Relaxed crystal structures

Hf2NbO6 (P63/mmc), relaxed in r2SCAN:
{"group": "P6_3/mmc", "cell": {"a": 3.431, "c": 23.067}, "sites": [["Hf", "4f", "1/3", "2/3", 0.1297], ["Nb", "2a", 0, 0, 0], ["O", "4e", 0, 0, 0.0952], ["O", "4f", "1/3", "2/3", 0.0334], ["O", "4f", "1/3", "2/3", 0.6672]]}

Hf2NbO6 (P21/c), relaxed in r2SCAN:
{"group": "P2_1/c", "cell": {"a": 15.259, "b": 5.155, "c": 5.289, "beta": 100.31}, "sites": [["Nb", "4e", 0.0908, 0.0465, 0.2029], ["Hf", "4e", 0.4246, 0.0429, 0.2052], ["Hf", "4e", 0.7617, 0.0456, 0.2136], ["O", "4e", 0.0231, 0.3304, 0.3488], ["O", "4e", 0.3543, 0.3317, 0.3406], ["O", "4e", 0.6911, 0.3298, 0.3533], ["O", "4e", 0.1446, 0.7571, 0.4747], ["O", "4e", 0.4827, 0.7572, 0.4778], ["O", "4e", 0.818, 0.7558, 0.4888]]}

Hf2NbO6 (P21/c), no spin, relaxed in r2SCAN:
{"group": "P2_1/c", "cell": {"a": 15.296, "b": 5.129, "c": 5.287, "beta": 100.71}, "sites": [["Nb", "4e", 0.0911, 0.049, 0.203], ["Hf", "4e", 0.4244, 0.0429, 0.2037], ["Hf", "4e", 0.762, 0.0459, 0.2161], ["O", "4e", 0.0212, 0.3252, 0.3545], ["O", "4e", 0.354, 0.3307, 0.3387], ["O", "4e", 0.6912, 0.3283, 0.3572], ["O", "4e", 0.1433, 0.7571, 0.4741], ["O", "4e", 0.4827, 0.7568, 0.4776], ["O", "4e", 0.8172, 0.754, 0.4937]]}

Hf2NbO6 (P21/c), relaxed in r2SCAN:
{"group": "P2_1/c", "cell": {"a": 18.838, "b": 4.848, "c": 5.785, "beta": 123.1}, "sites": [["Nb", "4e", 0.0747, 0.9842, 0.0203], ["Hf", "4e", 0.4147, -0.0039, 0.0013], ["Hf", "4e", 0.7542, -0.0077, -0.0131], ["O", "4e", 0.0384, 0.2325, 0.2165], ["O", "4e", 0.3636, 0.1944, 0.2005], ["O", "4e", 0.7035, 0.1935, 0.1889], ["O", "4e", 0.1291, 0.7069, 0.3085], ["O", "4e", 0.4671, 0.6936, 0.305], ["O", "4e", 0.8068, 0.691, 0.2912]]}

Hf2NbO6 (P21/c), relaxed in r2SCAN:
{"group": "P2_1/c", "cell": {"a": 5.21, "b": 14.671, "c": 5.727, "beta": 91.6}, "sites": [["Nb", "4e", 0.22, 0.0032, 0.1374], ["Hf", "4e", 0.2216, 0.3325, 0.1817], ["Hf", "4e", 0.2917, 0.6659, 0.1553], ["O", "4e", 0.3805, 0.0929, 0.3916], ["O", "4e", 0.4045, 0.4275, 0.3962], ["O", "4e", 0.4519, 0.7582, 0.3772], ["O", "4e", 0.1134, 0.91, 0.3628], ["O", "4e", 0.047, 0.2428, 0.4053], ["O", "4e", 0.0943, 0.5832, 0.3657]]}

Hf2NbO6 (P21/c), relaxed in r2SCAN:
{"group": "P2_1/c", "cell": {"a": 15.247, "b": 5.1, "c": 5.331, "beta": 100.75}, "sites": [["Hf", "4e", 0.0934, 0.0425, 0.2125], ["Nb", "4e", 0.4315, 0.0528, 0.216], ["Hf", "4e", 0.7545, 0.044, 0.1961], ["O", "4e", 0.0214, 0.3205, 0.3558], ["O", "4e", 0.3585, 0.3124, 0.3799], ["O", "4e", 0.6828, 0.327, 0.3375], ["O", "4e", 0.1524, 0.7548, 0.4833], ["O", "4e", 0.4763, 0.7468, 0.4821], ["O", "4e", 0.8137, 0.7567, 0.4674]]}

Hf2NbO6 (P21/c), relaxed in r2SCAN:
{"group": "P2_1/c", "cell": {"a": 5.091, "b": 5.132, "c": 15.92, "beta": 100.37}, "sites": [["Nb", "4e", 0.2786, 0.0512, 0.2363], ["Hf", "4e", 0.2795, 0.0407, 0.5697], ["Hf", "4e", 0.274, 0.042, 0.9016], ["O", "4e", 0.0555, 0.3239, 0.2825], ["O", "4e", 0.0717, 0.325, 0.6188], ["O", "4e", 0.0634, 0.3233, 0.9507], ["O", "4e", 0.44, 0.757, 0.3261], ["O", "4e", 0.4509, 0.7529, 0.6606], ["O", "4e", 0.4462, 0.7565, 0.9929]]}

Hf2NbO6 (P21/c), relaxed in r2SCAN:
{"group": "P2_1/c", "cell": {"a": 15.772, "b": 5.073, "c": 5.392, "beta": 104.45}, "sites": [["Hf", "4e", 0.0911, 0.0394, 0.231], ["Hf", "4e", 0.2409, 0.9616, 0.8582], ["Nb", "4e", 0.4223, 0.0249, 0.3259], ["O", "4e", 0.0213, 0.3162, 0.3649], ["O", "4e", 0.1476, 0.7521, 0.5071], ["O", "4e", 0.1836, 0.2413, 0.5752], ["O", "4e", 0.3043, 0.67, 0.7308], ["O", "4e", 0.3603, 0.3122, 0.4564], ["O", "4e", 0.4582, 0.7763, 0.6244]]}

Hf2NbO6 (P21/c), relaxed in r2SCAN:
{"group": "P2_1/c", "cell": {"a": 30.577, "b": 5.079, "c": 5.4, "beta": 94.88}, "sites": [["Hf", "4e", 0.0457, 0.0412, 0.1858], ["Hf", "4e", 0.1206, 0.959, 0.7326], ["Hf", "4e", 0.2119, 0.0399, 0.1049], ["Hf", "4e", 0.2869, 0.9611, 0.6585], ["Nb", "4e", 0.3777, 0.0258, 0.0378], ["Nb", "4e", 0.4552, 0.9771, 0.3107], ["O", "4e", 0.0102, 0.3141, 0.3559], ["O", "4e", 0.0747, 0.7548, 0.4368], ["O", "4e", 0.0916, 0.2451, 0.4813], ["O", "4e", 0.1559, 0.6845, 0.5635], ["O", "4e", 0.1767, 0.3149, 0.274], ["O", "4e", 0.2401, 0.7521, 0.353], ["O", "4e", 0.2582, 0.2411, 0.4036], ["O", "4e", 0.3186, 0.6692, 0.5007], ["O", "4e", 0.3468, 0.3137, 0.1971], ["O", "4e", 0.3958, 0.7813, 0.3231], ["O", "4e", 0.4382, 0.2179, 0.0259], ["O", "4e", 0.4832, 0.6862, 0.1535]]}

Hf2NbO6 (P21/c), relaxed in r2SCAN:
{"group": "P2_1/c", "cell": {"a": 6.3, "b": 14.545, "c": 5.788, "beta": 123.05}, "sites": [["Nb", "4e", 0.225, 0.9988, 0.0022], ["Hf", "4e", 0.2611, 0.3325, 0.0315], ["Hf", "4e", 0.255, 0.6631, 0.015], ["O", "4e", 0.1174, 0.0695, 0.228], ["O", "4e", 0.0991, 0.4016, 0.2151], ["O", "4e", 0.0828, 0.7329, 0.1753], ["O", "4e", 0.4161, 0.2349, 0.3428], ["O", "4e", 0.4064, 0.5642, 0.3074], ["O", "4e", 0.3832, 0.9003, 0.2813]]}

Hf2NbO6 (P21/c), relaxed in r2SCAN:
{"group": "P2_1/c", "cell": {"a": 30.521, "b": 5.108, "c": 5.321, "beta": 100.7}, "sites": [["Hf", "4e", 0.0466, 0.0413, 0.2126], ["Hf", "4e", 0.1226, 0.9585, 0.8044], ["Hf", "4e", 0.2158, 0.0423, 0.2295], ["Hf", "4e", 0.2918, 0.9561, 0.8207], ["Nb", "4e", 0.3846, 0.0525, 0.2335], ["Nb", "4e", 0.4538, 0.9448, 0.8032], ["O", "4e", 0.0111, 0.3239, 0.3531], ["O", "4e", 0.076, 0.756, 0.4849], ["O", "4e", 0.0932, 0.244, 0.5323], ["O", "4e", 0.1582, 0.6768, 0.6634], ["O", "4e", 0.1802, 0.3233, 0.3705], ["O", "4e", 0.2453, 0.7551, 0.5008], ["O", "4e", 0.2622, 0.2432, 0.5492], ["O", "4e", 0.3276, 0.6737, 0.6792], ["O", "4e", 0.3483, 0.3131, 0.3957], ["O", "4e", 0.4074, 0.747, 0.4998], ["O", "4e", 0.4302, 0.2521, 0.5359], ["O", "4e", 0.4897, 0.6753, 0.6452]]}

Hf2NbO6 (P21/c), relaxed in HSE06:
{"group": "P2_1/c", "cell": {"a": 15.774, "b": 5.067, "c": 5.394, "beta": 104.68}, "sites": [["Hf", "4e", 0.0911, 0.0386, 0.2314], ["Hf", "4e", 0.2418, 0.9626, 0.862], ["Nb", "4e", 0.4224, 0.0246, 0.3331], ["O", "4e", 0.0212, 0.3146, 0.3671], ["O", "4e", 0.1484, 0.7517, 0.5085], ["O", "4e", 0.1837, 0.2417, 0.5778], ["O", "4e", 0.3055, 0.6735, 0.7315], ["O", "4e", 0.3613, 0.3094, 0.4649], ["O", "4e", 0.4607, 0.7785, 0.6329]]}

Hf2NbO6 (P21/c), relaxed in HSE06:
{"group": "P2_1/c", "cell": {"a": 15.261, "b": 5.123, "c": 5.309, "beta": 100.41}, "sites": [["Hf", "4e", 0.0931, 0.0421, 0.2106], ["Nb", "4e", 0.4292, 0.0507, 0.2127], ["Hf", "4e", 0.7549, 0.0436, 0.1995], ["O", "4e", 0.022, 0.3241, 0.3531], ["O", "4e", 0.3594, 0.3175, 0.3709], ["O", "4e", 0.6833, 0.3231, 0.3439], ["O", "4e", 0.1524, 0.7555, 0.4823], ["O", "4e", 0.4801, 0.7512, 0.4814], ["O", "4e", 0.8142, 0.7567, 0.4712]]}

Hf2NbO6 (P21/c), relaxed in r2SCAN:
{"group": "P2_1/c", "cell": {"a": 30.103, "b": 5.124, "c": 5.313, "beta": 93.55}, "sites": [["Hf", "4e", 0.0465, 0.0414, 0.3532], ["Hf", "4e", 0.1222, 0.5416, 0.3684], ["Hf", "4e", 0.2152, 0.0424, 0.5749], ["Hf", "4e", 0.2909, 0.544, 0.591], ["Nb", "4e", 0.3833, 0.0522, 0.8087], ["Nb", "4e", 0.4542, 0.5531, 0.8347], ["O", "4e", 0.0113, 0.1733, 0.665], ["O", "4e", 0.0757, 0.7436, 0.6218], ["O", "4e", 0.093, 0.2436, 0.0997], ["O", "4e", 0.1575, 0.674, 0.0572], ["O", "4e", 0.1798, 0.174, 0.8861], ["O", "4e", 0.2445, 0.7443, 0.8445], ["O", "4e", 0.2616, 0.2431, 0.3213], ["O", "4e", 0.3268, 0.675, 0.2831], ["O", "4e", 0.3475, 0.1839, 0.0994], ["O", "4e", 0.4085, 0.7455, 0.067], ["O", "4e", 0.4289, 0.2445, 0.0735], ["O", "4e", 0.4898, 0.6753, 0.1546]]}

NbO2 (Pbca), relaxed in r2SCAN:
{"group": "Pbca", "cell": {"a": 9.832, "b": 4.987, "c": 5.348}, "sites": [["Nb", "8c", 0.1415, 0.055, 0.1475], ["O", "8c", 0.0302, 0.3173, 0.3485], ["O", "8c", 0.2179, 0.7563, 0.3989]]}
